Relaxed structures: Na(110) on ZrO2(101) (tetragonal zirconia structure)

The metal film is strained to fit the substrate, and the learned potential PET-MAD placed it. DFT then relaxed the substrate's upper half and the film's two nearest planes, with the rest of the film rigid.

The strained film alone (36 Na atoms), relaxed in r2SCAN+rVV10:
36
Lattice="-6.3211 3.5935 0 -6.3211 -14.374 0 0 0 29.9435" pbc="T T F"
Na -5.856 -7.674 15.412
Na -3.762 -4.899 15.389
Na -8.099 -4.615 15.373
Na -12.174 -10.271 15.485
Na -10.277 -7.325 15.476
Na -1.665 -2.131 15.537
Na -6.022 -1.841 15.528
Na -3.946 0.911 15.517
Na -7.977 -10.518 15.591
Na -3.827 -8.012 18.345
Na -10.15 -10.428 18.44
Na -8.034 -7.631 18.368
Na -5.972 -4.782 18.357
Na -3.86 -2.009 18.417
Na -1.712 0.787 18.389
Na -5.962 1.169 18.427
Na -5.906 -10.822 18.49
Na -8.099 -1.581 18.464
Na -8.066 -10.635 21.39
Na -12.28 -10.236 21.39
Na -5.959 -7.84 21.39
Na -10.173 -7.441 21.39
Na -3.852 -5.045 21.39
Na -8.066 -4.646 21.39
Na -1.745 -2.25 21.39
Na -5.959 -1.851 21.39
Na -3.852 0.944 21.39
Na -5.959 -10.834 24.366
Na -10.173 -10.435 24.366
Na -3.852 -8.039 24.366
Na -8.066 -7.64 24.366
Na -5.959 -4.845 24.366
Na -3.852 -2.05 24.366
Na -8.066 -1.651 24.366
Na -1.745 0.745 24.366
Na -5.959 1.144 24.366

The substrate's slab alone (60 O and 30 Zr atoms), relaxed in r2SCAN+rVV10:
90
Lattice="-6.3211 3.5935 0 -6.3211 -14.374 0 0 0 29.9435" pbc="T T F"
O -7.342 -12.389 5.5
O -7.342 -8.796 5.5
O -7.342 -5.202 5.5
O -7.342 -1.609 5.5
O -1.021 -1.609 5.5
O -10.837 -10.736 5.751
O -10.836 -7.143 5.751
O -4.515 -7.143 5.751
O -4.515 -3.549 5.751
O -4.515 0.044 5.751
Zr -11.81 -8.908 6.36
Zr -5.489 -8.908 6.36
Zr -5.489 -5.314 6.36
Zr -5.489 -1.721 6.36
Zr -5.489 1.873 6.36
Zr -8.568 -10.854 6.455
Zr -8.568 -7.261 6.455
Zr -8.568 -3.667 6.455
Zr -2.247 -3.667 6.455
Zr -2.247 -0.074 6.455
O -9.403 -12.584 7.049
O -9.403 -8.99 7.049
O -9.403 -5.397 7.049
O -3.082 -5.397 7.049
O -3.082 -1.803 7.049
O -6.687 -10.671 7.276
O -6.687 -7.078 7.276
O -6.687 -3.484 7.276
O -6.687 0.109 7.276
O -0.366 0.109 7.276
O -11.578 -8.886 8.438
O -5.256 -8.886 8.438
O -5.256 -5.293 8.438
O -5.256 -1.7 8.438
O -5.256 1.894 8.438
O -8.82 -10.78 8.737
O -8.82 -7.187 8.737
O -8.82 -3.594 8.737
O -2.499 -3.594 8.737
O -2.499 0 8.737
Zr -6.514 -10.78 9.327
Zr -9.674 -8.984 9.327
Zr -6.514 -7.187 9.327
Zr -9.674 -5.39 9.327
Zr -3.353 -5.39 9.327
Zr -6.514 -3.594 9.327
Zr -3.353 -1.797 9.327
Zr -6.514 0 9.327
Zr -0.193 0 9.327
Zr -3.353 1.797 9.327
O -7.405 -12.574 9.935
O -7.405 -8.98 9.935
O -7.405 -5.387 9.935
O -7.405 -1.793 9.935
O -1.084 -1.793 9.935
O -10.94 -10.683 10.213
O -10.94 -7.09 10.213
O -4.619 -7.09 10.213
O -4.619 -3.496 10.213
O -4.619 0.098 10.213
O -9.519 -12.471 11.379
O -9.519 -8.877 11.379
O -9.519 -5.284 11.379
O -3.198 -5.284 11.379
O -3.198 -1.69 11.379
O -6.782 -10.781 11.605
O -6.782 -7.188 11.605
O -6.782 -3.595 11.605
O -6.782 -0.001 11.605
O -0.461 -0.001 11.605
Zr -7.636 -12.637 12.194
Zr -7.636 -9.043 12.194
Zr -7.636 -5.45 12.194
Zr -7.636 -1.856 12.194
Zr -1.315 -1.856 12.194
Zr -10.716 -10.715 12.296
Zr -10.716 -7.122 12.296
Zr -4.395 -7.122 12.296
Zr -4.395 -3.528 12.296
Zr -4.395 0.065 12.296
O -11.684 -8.943 12.909
O -5.363 -8.943 12.909
O -5.363 -5.35 12.909
O -5.363 -1.756 12.909
O -5.363 1.837 12.909
O -8.853 -10.613 13.143
O -8.853 -7.02 13.143
O -8.853 -3.426 13.143
O -2.532 -3.426 13.143
O -2.532 0.167 13.143

The strained film alone (36 Na atoms), relaxed in r2SCAN+rVV10:
36
Lattice="-6.3211 3.5935 0 -6.3211 -14.374 0 0 0 29.9435" pbc="T T F"
Na -6.695 -13.592 15.482
Na -8.802 -10.398 15.482
Na -6.695 -7.603 15.482
Na -10.909 -7.203 15.482
Na -4.588 -4.808 15.482
Na -8.802 -4.408 15.482
Na -2.481 -2.013 15.482
Na -6.695 -1.614 15.482
Na -4.588 1.181 15.482
Na -6.698 -10.597 18.42
Na -10.912 -10.197 18.42
Na -4.591 -7.802 18.42
Na -8.805 -7.402 18.42
Na -2.484 -5.007 18.42
Na -6.698 -4.607 18.42
Na -4.591 -1.812 18.42
Na -2.484 0.983 18.42
Na -6.698 1.382 18.42
Na -6.696 -13.591 21.4
Na -8.803 -10.397 21.4
Na -6.696 -7.602 21.4
Na -10.91 -7.203 21.4
Na -4.589 -4.807 21.4
Na -8.803 -4.408 21.4
Na -2.482 -2.012 21.4
Na -6.696 -1.613 21.4
Na -4.589 1.182 21.4
Na -6.696 -10.597 24.377
Na -10.91 -10.197 24.377
Na -4.589 -7.802 24.377
Na -8.803 -7.403 24.377
Na -2.482 -5.007 24.377
Na -6.696 -4.608 24.377
Na -4.589 -1.813 24.377
Na -2.482 0.982 24.377
Na -6.696 1.382 24.377
